Relaxed point defects in MgZnP4 (P41)

Each is one defect in a periodic cell, named by the atoms that it adds and removes. Nearby atoms may have rearranged, and its site needn't be the most stable one. Unless it was free, the lattice is the bulk crystal's, which may come from another functional.

One Mg vacancy (Mg15P64Zn16, charge -2), loosely relaxed in r2SCAN:
95
Lattice="10.3766 0 0 0 10.3766 0 0 0 18.999" pbc="T T T"
Mg 9.683 4.499 0.95
Mg 4.511 9.676 0.943
Mg 9.687 9.67 0.943
P 1.109 1.089 1.183
P 6.261 1.132 1.199
P 6.209 6.21 1.17
P 1.137 6.253 1.185
P 2.727 5.211 2.229
P 5.328 2.766 2.342
P 2.62 0.119 2.393
P 7.798 0.142 2.374
P 7.781 5.34 2.365
P 0.211 7.828 2.439
P 5.406 7.823 2.414
P 0.203 2.651 2.452
P 6.93 3.62 3.528
P 1.79 3.658 3.541
Zn 3.492 7.011 3.641
P 1.79 8.784 3.57
P 6.959 8.828 3.558
Zn 8.645 1.93 3.734
Zn 3.522 1.955 3.701
Zn 8.657 7.112 3.72
Mg 0.709 4.498 5.625
Mg 5.887 4.488 5.619
Mg 0.705 9.68 5.639
Mg 5.881 9.689 5.641
P 4.093 1.125 5.905
P 9.279 1.112 5.911
P 4.08 6.293 5.892
P 9.276 6.3 5.903
P 5.051 2.626 7.129
P 10.238 2.627 7.12
P 5.038 7.802 7.11
P 10.234 7.806 7.123
P 2.538 0.191 7.173
P 7.723 0.186 7.18
P 2.535 5.372 7.177
P 7.72 5.373 7.169
P 1.543 1.755 8.307
P 6.736 1.755 8.314
P 1.544 6.941 8.309
P 6.728 6.941 8.301
Zn 3.262 3.469 8.507
Zn 8.451 3.472 8.503
Zn 3.263 8.657 8.5
Zn 8.449 8.653 8.505
Mg 0.697 0.698 10.425
Mg 5.884 0.699 10.429
Mg 0.698 5.886 10.429
Mg 5.885 5.887 10.424
P 4.08 4.086 10.676
P 9.268 4.085 10.673
P 4.081 9.271 10.672
P 9.268 9.273 10.674
P 4.998 2.53 11.948
P 10.187 2.529 11.945
P 2.575 5.052 11.897
P 7.761 5.051 11.894
P 4.998 7.716 11.948
P 10.185 7.718 11.947
P 2.575 10.238 11.892
P 7.762 10.239 11.895
P 3.434 1.546 13.081
P 8.623 1.548 13.082
P 3.435 6.736 13.089
P 8.622 6.736 13.084
Zn 1.719 3.266 13.296
Zn 6.906 3.267 13.3
Zn 1.719 8.456 13.293
Zn 6.907 8.455 13.292
Mg 4.48 0.721 15.236
Mg 9.669 0.704 15.228
Mg 4.478 5.873 15.239
Mg 9.68 5.874 15.218
P 1.1 4.081 15.437
P 6.278 4.075 15.441
P 1.091 9.281 15.435
P 6.274 9.281 15.428
P 0.142 7.763 16.647
P 5.328 7.77 16.648
P 0.151 2.572 16.661
P 5.288 2.594 16.676
P 2.666 4.982 16.727
P 7.834 5.005 16.7
P 2.639 10.205 16.716
P 7.825 10.195 16.708
P 8.823 3.433 17.826
P 3.632 8.629 17.824
P 8.823 8.621 17.821
Zn 7.068 1.735 18.049
P 3.708 3.536 17.961
Zn 1.929 6.882 18.04
Zn 1.998 1.818 18.066
Zn 7.08 6.898 18.098

One Mg vacancy (Mg15P64Zn16, charge -1, atomic moments summing to 0.5 μB), loosely relaxed in r2SCAN:
95
Lattice="10.3766 0 0 0 10.3766 0 0 0 18.999" pbc="T T T"
Mg 9.682 4.503 0.929
Mg 9.697 9.65 0.943
Mg 4.484 9.692 0.913
P 1.1 1.094 1.183
P 6.258 1.118 1.191
P 1.168 6.233 1.172
P 6.219 6.285 1.167
P 2.751 5.261 2.301
P 7.754 5.348 2.337
P 2.605 0.114 2.387
P 7.811 0.156 2.371
P 0.206 2.673 2.447
P 5.316 2.706 2.378
P 0.231 7.794 2.439
P 5.404 7.875 2.414
P 6.902 3.613 3.521
P 1.813 3.657 3.529
P 1.779 8.791 3.577
P 6.977 8.849 3.562
Zn 3.478 1.916 3.74
Zn 8.651 1.939 3.744
Zn 3.508 7.075 3.713
Zn 8.658 7.105 3.727
Mg 0.72 4.503 5.633
Mg 5.887 4.492 5.639
Mg 0.697 9.685 5.653
Mg 5.896 9.686 5.663
P 4.107 1.116 5.915
P 9.276 1.12 5.91
P 4.094 6.295 5.915
P 9.278 6.296 5.9
P 5.056 2.626 7.133
P 10.24 2.635 7.116
P 5.048 7.809 7.125
P 10.233 7.805 7.119
P 2.539 0.192 7.168
P 7.729 0.194 7.185
P 2.537 5.374 7.18
P 7.726 5.371 7.168
P 1.543 1.758 8.3
P 6.739 1.758 8.319
P 1.545 6.944 8.306
P 6.736 6.938 8.303
Zn 3.264 3.467 8.511
Zn 8.453 3.474 8.508
Zn 3.261 8.66 8.507
Zn 8.45 8.655 8.507
Mg 0.694 0.704 10.425
Mg 5.882 0.701 10.434
Mg 0.697 5.889 10.429
Mg 5.883 5.888 10.427
P 4.078 4.089 10.675
P 9.268 4.087 10.677
P 4.079 9.275 10.675
P 9.269 9.276 10.672
P 4.998 2.535 11.948
P 10.185 2.532 11.949
P 2.573 5.055 11.896
P 7.761 5.055 11.895
P 4.996 7.72 11.948
P 10.185 7.722 11.946
P 2.569 10.24 11.892
P 7.761 10.24 11.893
P 3.432 1.549 13.075
P 8.619 1.548 13.081
P 3.429 6.742 13.085
P 8.621 6.74 13.082
Zn 1.72 3.267 13.291
Zn 6.907 3.267 13.29
Zn 1.713 8.457 13.29
Zn 6.905 8.456 13.285
Mg 4.476 0.71 15.215
Mg 9.668 0.704 15.219
Mg 4.468 5.863 15.219
Mg 9.683 5.863 15.204
P 1.115 4.076 15.447
P 6.267 4.066 15.435
P 1.08 9.269 15.444
P 6.276 9.28 15.429
P 5.311 7.765 16.627
P 0.154 2.568 16.662
P 5.283 2.58 16.666
P 2.678 4.969 16.742
P 7.835 4.981 16.689
P 0.133 7.747 16.654
P 2.63 10.205 16.706
P 7.825 10.191 16.711
P 8.826 3.42 17.828
P 3.626 8.628 17.81
P 8.815 8.613 17.826
Zn 7.072 1.729 18.027
P 3.723 3.503 17.961
Zn 1.937 6.882 18.021
Zn 7.068 6.877 18.023
Zn 1.992 1.801 18.06

One Zn vacancy (Mg16P64Zn15, charge +2), relaxed in r2SCAN:
95
Lattice="10.3766 0 0 0 10.3766 0 0 0 18.999" pbc="T T T"
Mg 4.47 4.527 0.897
Mg 4.549 9.62 0.876
Mg 9.768 9.688 0.894
Mg 9.72 4.434 0.968
P 1.086 6.288 1.127
P 1.229 1.072 1.19
P 6.348 1.057 1.202
P 6.322 6.27 1.183
P 5.488 2.657 2.34
P 2.668 0.017 2.361
P 7.896 0.128 2.384
P 7.811 5.286 2.407
P 2.608 5.376 2.377
P 0.159 7.811 2.422
P 5.425 7.833 2.438
P 0.322 2.652 2.522
P 1.779 8.78 3.521
P 7.011 8.816 3.539
P 7.006 3.546 3.584
P 1.835 3.73 3.577
Zn 8.765 1.895 3.78
Zn 3.51 7.116 3.761
Zn 8.669 7.072 3.766
Mg 5.859 4.455 5.648
Mg 0.697 9.647 5.63
Mg 0.703 4.501 5.668
Mg 5.964 9.612 5.654
P 9.309 1.087 5.941
P 4.091 6.286 5.914
P 9.275 6.289 5.918
P 4.155 0.99 6.144
P 10.238 2.62 7.132
P 5.038 7.799 7.135
P 10.219 7.807 7.125
P 2.479 0.24 7.215
P 7.737 0.184 7.194
P 4.997 2.626 7.209
P 2.527 5.392 7.187
P 7.706 5.372 7.16
P 6.773 1.77 8.307
P 1.523 6.948 8.306
P 6.732 6.939 8.304
P 1.541 1.817 8.363
Zn 8.454 3.489 8.502
Zn 8.445 8.647 8.529
Zn 3.24 3.532 8.573
Zn 3.258 8.576 8.579
Mg 0.644 0.712 10.448
Mg 5.872 0.743 10.432
Mg 0.671 5.91 10.442
Mg 5.861 5.908 10.429
P 4.057 4.13 10.705
P 9.245 4.103 10.666
P 4.067 9.332 10.677
P 9.245 9.285 10.672
P 10.153 2.555 11.941
P 2.543 5.087 11.912
P 7.736 5.069 11.884
P 4.962 7.746 11.928
P 10.152 7.738 11.945
P 2.539 10.271 11.886
P 7.741 10.266 11.885
P 4.969 2.56 11.952
P 3.391 1.576 13.064
P 8.587 1.573 13.071
P 3.394 6.789 13.073
P 8.573 6.759 13.064
Zn 1.676 3.296 13.272
Zn 6.888 3.286 13.27
Zn 1.677 8.484 13.264
Zn 6.88 8.485 13.26
Mg 4.468 0.689 15.158
Mg 9.661 0.71 15.171
Mg 4.477 5.883 15.164
Mg 9.636 5.872 15.179
P 1.061 4.074 15.436
P 6.285 4.084 15.435
P 1.07 9.285 15.414
P 6.262 9.256 15.422
P 5.298 2.571 16.615
P 5.322 7.742 16.642
P 0.122 7.76 16.617
P 0.125 2.557 16.657
P 2.632 5.001 16.668
P 7.828 4.985 16.726
P 2.636 10.186 16.673
P 7.825 10.168 16.669
P 3.629 3.439 17.802
P 3.615 8.606 17.792
P 8.832 8.623 17.815
Zn 7.095 1.699 17.928
P 8.817 3.415 17.854
Zn 1.939 1.725 18.01
Zn 1.904 6.908 17.987
Zn 7.118 6.908 18.025

One Zn vacancy (Mg16P64Zn15, charge -2), loosely relaxed in r2SCAN:
95
Lattice="10.3766 0 0 0 10.3766 0 0 0 18.999" pbc="T T T"
Mg 9.714 9.675 0.941
Mg 9.694 4.483 0.951
Mg 4.456 9.719 0.993
Mg 4.502 4.378 1.074
P 1.082 6.298 1.142
P 1.137 1.056 1.202
P 6.315 1.11 1.178
P 6.276 6.258 1.174
P 7.825 0.109 2.372
P 0.219 2.67 2.424
P 2.575 5.322 2.37
P 7.82 5.34 2.381
P 0.16 7.821 2.433
P 5.371 7.834 2.432
P 2.621 0.133 2.468
P 5.403 2.555 2.565
P 6.998 3.623 3.546
P 1.739 8.798 3.543
P 1.761 3.655 3.562
P 6.931 8.828 3.572
Zn 8.709 1.922 3.725
Zn 3.44 7.097 3.739
Zn 8.645 7.116 3.76
Mg 5.875 4.433 5.648
Mg 0.686 4.496 5.612
Mg 5.779 9.808 5.615
Mg 0.747 9.694 5.663
P 9.288 1.101 5.91
P 3.988 1.212 5.892
P 4.098 6.288 5.9
P 9.27 6.304 5.921
P 10.235 2.622 7.121
P 5.042 7.828 7.09
P 10.241 7.81 7.128
P 2.555 0.192 7.221
P 7.703 0.18 7.153
P 5.046 2.596 7.16
P 2.533 5.37 7.165
P 7.71 5.38 7.176
P 6.762 1.749 8.326
P 1.528 1.76 8.329
P 1.552 6.934 8.305
P 6.719 6.962 8.29
Zn 3.259 3.465 8.49
Zn 8.456 3.468 8.492
Zn 3.259 8.656 8.495
Zn 8.443 8.668 8.474
Mg 0.687 0.697 10.416
Mg 5.887 0.691 10.408
Mg 0.702 5.879 10.408
Mg 5.88 5.887 10.395
P 4.075 4.089 10.669
P 9.276 4.081 10.67
P 4.087 9.261 10.671
P 9.26 9.273 10.661
P 4.999 2.53 11.932
P 2.574 5.05 11.895
P 7.763 5.053 11.874
P 5.004 7.709 11.947
P 10.187 7.719 11.93
P 2.577 10.236 11.878
P 7.761 10.236 11.891
P 10.186 2.528 11.951
P 3.433 1.547 13.067
P 8.613 1.552 13.078
P 3.429 6.739 13.081
P 8.623 6.734 13.068
Zn 1.721 3.264 13.282
Zn 6.901 3.271 13.267
Zn 1.718 8.458 13.268
Zn 6.911 8.451 13.277
Mg 4.488 0.702 15.196
Mg 9.681 0.707 15.198
Mg 4.487 5.888 15.205
Mg 9.687 5.877 15.189
P 1.115 4.078 15.439
P 6.282 4.083 15.421
P 1.099 9.278 15.416
P 6.287 9.273 15.42
P 5.337 2.572 16.646
P 0.149 7.762 16.627
P 5.331 7.77 16.644
P 0.151 2.573 16.656
P 2.668 4.999 16.716
P 7.84 5.007 16.684
P 2.65 10.201 16.693
P 7.844 10.191 16.686
P 3.664 3.438 17.849
P 8.83 3.443 17.816
P 3.649 8.643 17.828
P 8.835 8.623 17.812
Zn 7.122 1.718 18.047
Zn 1.932 6.928 18.036
Zn 7.105 6.911 18.046
Zn 1.93 1.724 18.079

One Zn vacancy (Mg16P64Zn15, charge +1, atomic moments summing to 0.5 μB), loosely relaxed in r2SCAN:
95
Lattice="10.3766 0 0 0 10.3766 0 0 0 18.999" pbc="T T T"
Mg 4.468 4.528 0.908
Mg 4.57 9.631 0.886
Mg 9.745 9.683 0.904
Mg 9.726 4.437 0.969
P 1.09 6.293 1.141
P 1.191 1.084 1.181
P 6.361 1.064 1.183
P 6.321 6.272 1.179
P 5.487 2.664 2.334
P 2.62 10.361 2.325
P 7.885 0.125 2.391
P 7.82 5.298 2.398
P 2.602 5.355 2.382
P 0.149 7.816 2.425
P 5.415 7.829 2.442
P 0.304 2.655 2.53
P 1.76 8.773 3.543
P 6.998 3.575 3.578
P 1.826 3.713 3.599
P 6.992 8.817 3.554
Zn 8.732 1.905 3.784
Zn 3.498 7.1 3.761
Zn 8.661 7.074 3.779
Mg 5.91 9.67 5.647
Mg 0.697 4.503 5.675
Mg 5.859 4.464 5.658
Mg 0.711 9.672 5.67
P 9.296 1.094 5.939
P 4.087 6.295 5.915
P 9.27 6.288 5.925
P 4.088 1.06 6.046
P 10.234 2.625 7.135
P 5.04 7.816 7.119
P 10.228 7.805 7.126
P 2.503 0.218 7.235
P 7.72 0.182 7.185
P 5.005 2.636 7.182
P 2.529 5.388 7.188
P 7.703 5.373 7.171
P 6.742 1.76 8.308
P 1.53 6.944 8.314
P 6.722 6.948 8.301
P 1.528 1.798 8.36
Zn 8.443 3.478 8.507
Zn 3.257 8.605 8.548
Zn 8.444 8.65 8.515
Zn 3.24 3.507 8.555
Mg 0.652 0.71 10.448
Mg 5.864 0.726 10.429
Mg 0.671 5.9 10.437
Mg 5.86 5.909 10.422
P 4.059 4.12 10.693
P 9.248 4.097 10.67
P 4.068 9.303 10.672
P 9.243 9.282 10.673
P 4.976 2.556 11.947
P 10.162 2.552 11.949
P 2.548 5.08 11.905
P 7.736 5.068 11.876
P 4.976 7.741 11.94
P 10.166 7.737 11.945
P 2.549 10.259 11.88
P 7.737 10.256 11.887
P 3.406 1.565 13.065
P 8.591 1.568 13.07
P 8.595 6.747 13.066
P 3.408 6.771 13.078
Zn 1.699 3.28 13.27
Zn 6.89 3.286 13.265
Zn 1.699 8.478 13.265
Zn 6.893 8.465 13.263
Mg 4.479 0.691 15.161
Mg 9.669 0.71 15.172
Mg 4.481 5.881 15.175
Mg 9.655 5.869 15.175
P 1.079 4.07 15.433
P 6.29 4.083 15.434
P 1.082 9.28 15.417
P 6.274 9.259 15.423
P 5.313 2.569 16.624
P 5.329 7.749 16.646
P 0.129 7.756 16.618
P 0.131 2.563 16.657
P 2.638 5 16.681
P 7.84 4.99 16.716
P 2.643 10.194 16.677
P 7.834 10.176 16.675
P 3.64 3.437 17.809
P 3.622 8.613 17.799
P 8.839 8.624 17.814
P 8.827 3.424 17.852
Zn 1.938 1.727 18.013
Zn 7.113 1.706 17.955
Zn 1.909 6.911 17.997
Zn 7.124 6.908 18.022

One Zn vacancy (Mg16P64Zn15, charge -1, atomic moments summing to 0.5 μB), loosely relaxed in r2SCAN:
95
Lattice="10.3766 0 0 0 10.3766 0 0 0 18.999" pbc="T T T"
Mg 4.559 9.688 0.926
Mg 9.713 9.681 0.937
Mg 4.512 4.405 1.04
Mg 9.712 4.468 0.961
P 1.084 6.309 1.135
P 1.166 1.065 1.191
P 6.335 1.12 1.173
P 6.299 6.262 1.174
P 2.623 0.025 2.362
P 7.834 0.12 2.378
P 2.581 5.349 2.375
P 7.828 5.329 2.388
P 0.151 7.819 2.437
P 5.387 7.83 2.433
P 5.394 2.569 2.524
P 0.253 2.661 2.488
P 6.979 3.614 3.548
P 1.748 8.788 3.548
P 1.74 3.737 3.587
P 6.94 8.832 3.572
Zn 8.689 1.921 3.76
Zn 3.475 7.1 3.757
Zn 8.636 7.109 3.776
Mg 5.785 9.792 5.622
Mg 5.871 4.443 5.653
Mg 0.676 4.503 5.687
Mg 0.739 9.696 5.691
P 9.28 1.092 5.917
P 3.964 1.174 5.883
P 4.097 6.294 5.911
P 9.261 6.301 5.931
P 5.012 2.597 7.126
P 10.223 2.608 7.134
P 5.04 7.835 7.1
P 10.234 7.81 7.129
P 2.541 0.194 7.235
P 7.693 0.177 7.155
P 2.539 5.377 7.182
P 7.7 5.378 7.181
P 6.725 1.75 8.3
P 1.523 1.764 8.343
P 1.546 6.939 8.309
P 6.716 6.964 8.294
Zn 3.255 3.463 8.503
Zn 8.435 3.459 8.501
Zn 3.255 8.654 8.511
Zn 8.44 8.669 8.489
Mg 0.683 0.698 10.432
Mg 5.881 0.697 10.407
Mg 0.692 5.877 10.413
Mg 5.874 5.892 10.404
P 4.074 4.091 10.669
P 9.265 4.08 10.67
P 4.087 9.265 10.673
P 9.258 9.275 10.666
P 4.997 2.534 11.933
P 2.569 5.051 11.891
P 7.756 5.056 11.876
P 10.185 7.72 11.931
P 2.577 10.239 11.879
P 7.754 10.239 11.888
P 10.18 2.534 11.953
P 4.999 7.713 11.95
P 3.43 1.551 13.066
P 8.607 1.553 13.075
P 3.425 6.738 13.079
P 8.619 6.736 13.066
Zn 1.719 3.266 13.279
Zn 6.9 3.272 13.266
Zn 1.719 8.459 13.261
Zn 6.908 8.451 13.274
Mg 4.494 0.702 15.182
Mg 9.679 0.706 15.187
Mg 4.491 5.885 15.195
Mg 9.687 5.875 15.181
P 1.112 4.074 15.442
P 6.291 4.083 15.427
P 1.1 9.28 15.412
P 6.291 9.273 15.421
P 5.333 2.575 16.642
P 0.146 7.766 16.623
P 5.337 7.766 16.643
P 0.15 2.567 16.657
P 2.666 4.999 16.708
P 7.85 5.004 16.692
P 2.653 10.2 16.684
P 7.846 10.192 16.687
P 3.664 3.443 17.845
P 8.838 3.441 17.828
P 3.646 8.636 17.814
P 8.842 8.628 17.815
Zn 1.947 1.729 18.047
Zn 7.122 1.723 18.02
Zn 1.931 6.927 18.013
Zn 7.119 6.91 18.034

One Zn vacancy (Mg16P64Zn15, charge +3, atomic moments summing to 0.5 μB), relaxed in r2SCAN:
95
Lattice="10.3766 0 0 0 10.3766 0 0 0 18.999" pbc="T T T"
Mg 9.697 4.416 0.947
Mg 4.471 4.515 0.9
Mg 4.596 9.614 0.854
Mg 9.749 9.651 0.875
P 1.092 6.249 1.128
P 6.392 1.028 1.183
P 1.159 1.089 1.151
P 6.32 6.253 1.186
P 5.529 2.638 2.308
P 2.62 10.352 2.261
P 7.918 0.107 2.399
P 7.816 5.276 2.406
P 2.595 5.354 2.424
P 0.177 7.781 2.411
P 5.438 7.834 2.434
P 0.301 2.634 2.493
P 1.916 3.615 3.547
P 1.789 8.774 3.513
P 7.028 8.796 3.545
P 7.012 3.541 3.582
Zn 8.76 1.889 3.788
Zn 3.541 7.119 3.774
Zn 8.679 7.052 3.769
Mg 0.765 4.482 5.645
Mg 0.71 9.652 5.622
Mg 5.877 4.431 5.66
Mg 6.023 9.583 5.677
P 9.334 1.098 5.942
P 4.118 6.277 5.923
P 9.311 6.27 5.904
P 4.226 0.955 6.266
P 10.273 2.635 7.125
P 7.735 5.361 7.148
P 10.234 7.807 7.109
P 7.772 0.2 7.204
P 2.481 0.259 7.222
P 2.551 5.383 7.189
P 5.054 7.79 7.15
P 5.026 2.623 7.285
P 6.844 1.798 8.337
P 1.529 6.94 8.293
P 6.768 6.93 8.292
P 1.544 1.83 8.384
Zn 8.51 3.526 8.507
Zn 8.464 8.652 8.524
Zn 3.234 3.542 8.609
Zn 3.256 8.566 8.588
Mg 5.864 0.766 10.435
Mg 0.67 5.936 10.446
Mg 5.86 5.928 10.424
Mg 0.624 0.728 10.458
P 9.245 4.132 10.685
P 4.05 4.16 10.721
P 9.235 9.296 10.673
P 4.049 9.362 10.673
P 10.141 2.571 11.949
P 2.534 5.112 11.921
P 7.72 5.082 11.896
P 4.947 7.771 11.916
P 2.519 10.288 11.888
P 7.73 10.284 11.884
P 4.946 2.574 11.953
P 10.14 7.756 11.951
P 3.369 1.595 13.067
P 8.564 1.594 13.069
P 3.386 6.817 13.071
P 8.549 6.787 13.06
Zn 6.848 8.509 13.249
Zn 1.662 3.316 13.269
Zn 6.851 3.3 13.272
Zn 1.663 8.505 13.267
Mg 4.432 0.708 15.164
Mg 9.646 0.707 15.156
Mg 4.464 5.891 15.156
Mg 9.614 5.875 15.163
P 1.046 4.082 15.43
P 6.259 4.09 15.439
P 1.053 9.277 15.422
P 6.225 9.266 15.436
P 0.114 2.556 16.642
P 5.279 2.58 16.632
P 0.096 7.748 16.614
P 2.616 5.005 16.657
P 7.813 4.988 16.712
P 5.307 7.742 16.659
P 2.613 10.176 16.681
P 7.807 10.171 16.657
P 3.596 3.442 17.806
P 8.809 3.414 17.831
P 3.587 8.592 17.805
P 8.806 8.616 17.801
Zn 7.096 1.711 17.928
Zn 1.916 1.718 17.986
Zn 1.883 6.891 17.976
Zn 7.11 6.894 18.024

One P vacancy (Mg16P63Zn16, charge +1), relaxed in r2SCAN:
95
Lattice="10.3766 0 0 0 10.3766 0 0 0 18.999" pbc="T T T"
Mg 9.569 4.51 0.876
Mg 4.509 9.716 0.867
Mg 9.743 9.665 0.933
P 6.336 1.102 1.16
P 1.104 1.187 1.221
Mg 4.043 4.446 1.208
P 6.053 6.219 1.229
P 1.157 6.108 1.343
P 2.62 0.122 2.359
P 7.857 0.167 2.382
P 5.412 2.649 2.434
P 0.268 2.797 2.438
P 7.695 5.349 2.355
P 0.253 7.764 2.438
P 5.36 7.934 2.45
P 1.763 4.448 2.774
P 6.963 3.643 3.571
P 1.748 8.868 3.583
P 6.984 8.853 3.564
Zn 8.652 7.106 3.74
Zn 3.881 1.507 3.773
Zn 8.692 1.98 3.763
Zn 3.64 7.536 4.037
Mg 0.818 4.541 5.345
Mg 5.927 4.466 5.694
Mg 0.71 9.709 5.704
Mg 5.99 9.665 5.743
P 9.323 1.14 5.888
P 4.14 6.272 5.928
P 9.315 6.268 5.865
P 4.142 1.07 6.013
P 10.334 2.693 7.003
P 2.531 5.333 7.099
P 10.263 7.78 7.087
P 2.55 0.167 7.229
P 7.81 0.22 7.203
P 5.096 2.616 7.175
P 7.773 5.364 7.16
P 5.077 7.786 7.161
P 1.544 1.779 8.286
P 6.808 1.771 8.339
P 1.549 6.884 8.265
P 6.796 6.927 8.307
Zn 3.268 3.47 8.514
Zn 8.545 3.488 8.483
Zn 3.258 8.6 8.549
Zn 8.51 8.648 8.509
Mg 0.688 0.71 10.422
Mg 5.883 0.693 10.43
Mg 0.689 5.88 10.42
Mg 5.894 5.889 10.433
P 4.08 4.093 10.667
P 9.277 4.077 10.683
P 4.07 9.269 10.686
P 9.276 9.271 10.678
P 4.992 2.529 11.935
P 7.761 5.044 11.894
P 2.565 5.051 11.88
P 10.188 7.714 11.944
P 2.559 10.242 11.901
P 7.755 10.228 11.889
P 10.182 2.523 11.956
P 4.992 7.717 11.951
P 8.607 1.538 13.078
P 3.427 1.553 13.077
P 3.415 6.736 13.069
P 8.618 6.737 13.074
Zn 1.717 3.264 13.266
Zn 6.893 3.259 13.275
Zn 1.704 8.449 13.291
Zn 6.901 8.45 13.282
Mg 9.641 0.634 15.192
Mg 4.438 0.689 15.224
Mg 4.446 5.858 15.179
Mg 9.649 5.865 15.197
P 6.222 4.049 15.439
P 1.081 4.065 15.42
P 6.248 9.253 15.447
P 1.041 9.186 15.486
P 0.102 2.552 16.609
P 5.276 7.734 16.638
P 5.278 2.566 16.704
P 2.622 4.972 16.709
P 7.781 4.989 16.677
P 0.088 7.692 16.738
P 7.807 10.147 16.731
P 2.589 10.152 16.725
P 8.795 3.42 17.781
P 3.602 8.588 17.84
P 3.586 3.433 17.892
P 8.752 8.568 17.892
Zn 1.868 1.719 18.01
Zn 7.108 1.717 17.998
Zn 1.917 6.816 18.069
Zn 6.988 6.84 18.063

One P vacancy (Mg16P63Zn16, charge -1), relaxed in r2SCAN:
95
Lattice="10.3766 0 0 0 10.3766 0 0 0 18.999" pbc="T T T"
Mg 9.865 4.586 0.932
Mg 4.49 9.68 0.883
Mg 9.755 9.564 0.964
P 1.432 6.217 1.061
P 1.083 1.085 1.198
P 6.285 1.104 1.185
P 6.051 6.164 1.203
Mg 3.639 4.57 1.449
P 7.744 5.291 2.26
P 2.629 0.106 2.368
P 7.841 0.133 2.353
P 0.382 7.654 2.356
P 5.402 7.88 2.444
P 5.354 2.645 2.465
P 0.289 2.703 2.473
P 2.031 3.615 3.451
P 6.981 3.608 3.514
P 7.045 8.792 3.544
Zn 8.744 7.014 3.635
P 1.754 8.837 3.566
Zn 8.73 1.929 3.711
Zn 3.469 1.814 3.841
Zn 3.649 7.516 4.01
Mg 0.83 4.403 5.498
Mg 5.927 4.42 5.629
Mg 5.991 9.634 5.677
Mg 0.701 9.687 5.672
P 9.297 1.113 5.902
P 4.129 6.24 5.93
P 9.337 6.223 5.851
P 4.151 1.006 5.956
P 5.08 2.565 7.128
P 10.287 2.623 7.092
P 7.766 5.328 7.133
P 5.082 7.763 7.139
P 10.26 7.751 7.075
P 2.558 0.132 7.204
P 7.781 0.177 7.201
P 2.54 5.332 7.159
P 1.568 1.73 8.299
P 6.777 1.741 8.323
P 1.552 6.894 8.288
P 6.793 6.892 8.286
Zn 3.288 3.437 8.493
Zn 8.5 3.457 8.49
Zn 3.264 8.602 8.522
Zn 8.502 8.616 8.487
Mg 0.693 0.705 10.424
Mg 5.879 0.698 10.423
Mg 0.681 5.878 10.419
Mg 5.889 5.887 10.419
P 4.077 4.092 10.659
P 9.254 4.085 10.678
P 4.082 9.266 10.67
P 9.276 9.269 10.66
P 4.989 2.537 11.934
P 10.172 2.531 11.947
P 7.744 5.045 11.902
P 2.566 5.055 11.877
P 4.998 7.718 11.949
P 10.181 7.715 11.937
P 2.577 10.244 11.884
P 7.76 10.236 11.871
P 3.428 1.559 13.072
P 8.592 1.556 13.063
P 3.418 6.742 13.071
P 8.605 6.746 13.067
Zn 1.712 3.27 13.274
Zn 6.867 3.268 13.309
Zn 1.706 8.47 13.274
Zn 6.905 8.479 13.289
Mg 9.61 0.741 15.212
Mg 4.461 5.895 15.207
Mg 9.645 5.884 15.189
Mg 4.468 0.798 15.255
P 1.072 4.091 15.411
P 1.035 9.342 15.385
P 6.259 9.34 15.423
P 6.238 4.079 15.489
P 0.096 2.607 16.644
P 0.067 7.816 16.571
P 5.276 7.82 16.607
P 2.605 5.036 16.684
P 7.805 5.04 16.708
P 7.797 10.23 16.739
P 2.586 10.263 16.664
P 5.262 2.645 16.794
P 8.772 8.625 17.827
P 3.574 8.677 17.762
P 8.831 3.504 17.858
Zn 1.812 6.979 17.935
Zn 1.876 1.78 18.05
P 3.545 3.552 17.956
Zn 7.115 1.791 18.082
Zn 6.978 6.898 18.068
